Relaxed crystal structures

Cs3CdCl5 (I4/mcm), relaxed in r2SCAN+rVV10:
{"group": "I4/mcm", "cell": {"a": 9.036, "c": 15.183}, "sites": [["Cs", "4a", 0, 0, 0.25], ["Cs", "8h", 0.156, 0.656, 0], ["Cd", "4b", 0, 0.5, 0.25], ["Cl", "4c", 0, 0, 0], ["Cl", "16l", 0.1532, 0.6532, 0.3479]]}

Cs3HgCl5 (I4/mcm), relaxed in r2SCAN:
{"group": "I4/mcm", "cell": {"a": 9.212, "c": 15.396}, "sites": [["Cs", "4a", 0, 0, 0.25], ["Cs", "8h", 0.158, 0.658, 0], ["Hg", "4b", 0, 0.5, 0.25], ["Cl", "4c", 0, 0, 0], ["Cl", "16l", 0.1518, 0.6518, 0.3497]]}

Cs3CdI4Cl (I4/mcm), relaxed in r2SCAN+rVV10:
{"group": "I4/mcm", "cell": {"a": 9.342, "c": 18.172}, "sites": [["Cs", "4a", 0, 0, 0.25], ["Cs", "8h", 0.1553, 0.6553, 0], ["Cd", "4b", 0, 0.5, 0.25], ["Cl", "4c", 0, 0, 0], ["I", "16l", 0.1615, 0.6615, 0.3485]]}

Cs2RbCdI4Cl (I4/mcm), relaxed in r2SCAN+rVV10:
{"group": "I4/mcm", "cell": {"a": 9.104, "c": 18.52}, "sites": [["Rb", "4a", 0, 0, 0.25], ["Cs", "8h", 0.1542, 0.6542, 0], ["Cd", "4b", 0, 0.5, 0.25], ["Cl", "4c", 0, 0, 0], ["I", "16l", 0.1661, 0.6661, 0.3464]]}

Cs3ZnI5 (I4/mcm), relaxed in r2SCAN+rVV10:
{"group": "I4/mcm", "cell": {"a": 10.073, "c": 16.162}, "sites": [["Cs", "4a", 0, 0, 0.25], ["Cs", "8h", 0.154, 0.654, 0], ["Zn", "4b", 0, 0.5, 0.25], ["I", "4c", 0, 0, 0], ["I", "16l", 0.1475, 0.6475, 0.3454]]}

Cs3BeI5 (I4/mcm), relaxed in r2SCAN+rVV10:
{"group": "I4/mcm", "cell": {"a": 10.089, "c": 15.637}, "sites": [["Cs", "4a", 0, 0, 0.25], ["Cs", "8h", 0.1597, 0.6597, 0], ["Be", "4b", 0, 0.5, 0.25], ["I", "4c", 0, 0, 0], ["I", "16l", 0.1383, 0.6383, 0.3402]]}

Cs2TlBeI5 (I4/mcm), relaxed in r2SCAN+rVV10:
{"group": "I4/mcm", "cell": {"a": 10.035, "c": 15.042}, "sites": [["Tl", "4a", 0, 0, 0.25], ["Cs", "8h", 0.1576, 0.6576, 0], ["Be", "4b", 0, 0.5, 0.25], ["I", "4c", 0, 0, 0], ["I", "16l", 0.1414, 0.6414, 0.3395]]}

Cs2RbBeI5 (I4/mcm), relaxed in r2SCAN+rVV10:
{"group": "I4/mcm", "cell": {"a": 10.072, "c": 15.401}, "sites": [["Rb", "4a", 0, 0, 0.25], ["Cs", "8h", 0.1589, 0.6589, 0], ["Be", "4b", 0, 0.5, 0.25], ["I", "4c", 0, 0, 0], ["I", "16l", 0.1395, 0.6395, 0.3399]]}

Cs3BeI5 (I4/mcm), relaxed in r2SCAN:
{"group": "I4/mcm", "cell": {"a": 10.315, "c": 15.804}, "sites": [["Cs", "4a", 0, 0, 0.25], ["Cs", "8h", 0.1624, 0.6624, 0], ["Be", "4b", 0, 0.5, 0.25], ["I", "4c", 0, 0, 0], ["I", "16l", 0.1354, 0.6354, 0.3398]]}

Cs3BeI4Br (I4/mcm), relaxed in r2SCAN:
{"group": "I4/mcm", "cell": {"a": 10.081, "c": 15.862}, "sites": [["Cs", "4a", 0, 0, 0.25], ["Cs", "8h", 0.1656, 0.6656, 0], ["Be", "4b", 0, 0.5, 0.25], ["Br", "4c", 0, 0, 0], ["I", "16l", 0.1374, 0.6374, 0.3399]]}

Cs3MgI4Br (I4/mcm), relaxed in r2SCAN+rVV10:
{"group": "I4/mcm", "cell": {"a": 9.673, "c": 17.249}, "sites": [["Cs", "4a", 0, 0, 0.25], ["Cs", "8h", 0.1544, 0.6544, 0], ["Mg", "4b", 0, 0.5, 0.25], ["Br", "4c", 0, 0, 0], ["I", "16l", 0.1552, 0.6552, 0.3475]]}

Cs3BeIBr4 (I4/mcm), relaxed in r2SCAN+rVV10:
{"group": "I4/mcm", "cell": {"a": 9.684, "c": 14.762}, "sites": [["Cs", "4a", 0, 0, 0.25], ["Cs", "8h", 0.1572, 0.6572, 0], ["Be", "4b", 0, 0.5, 0.25], ["I", "4c", 0, 0, 0], ["Br", "16l", 0.1318, 0.6318, 0.3359]]}

Cs3BeI5 (I4/mcm), relaxed in HSE06:
{"group": "I4/mcm", "cell": {"a": 10.438, "c": 15.847}, "sites": [["Cs", "4a", 0, 0, 0.25], ["Cs", "8h", 0.1636, 0.6636, 0], ["Be", "4b", 0, 0.5, 0.25], ["I", "4c", 0, 0, 0], ["I", "16l", 0.1331, 0.6331, 0.3391]]}
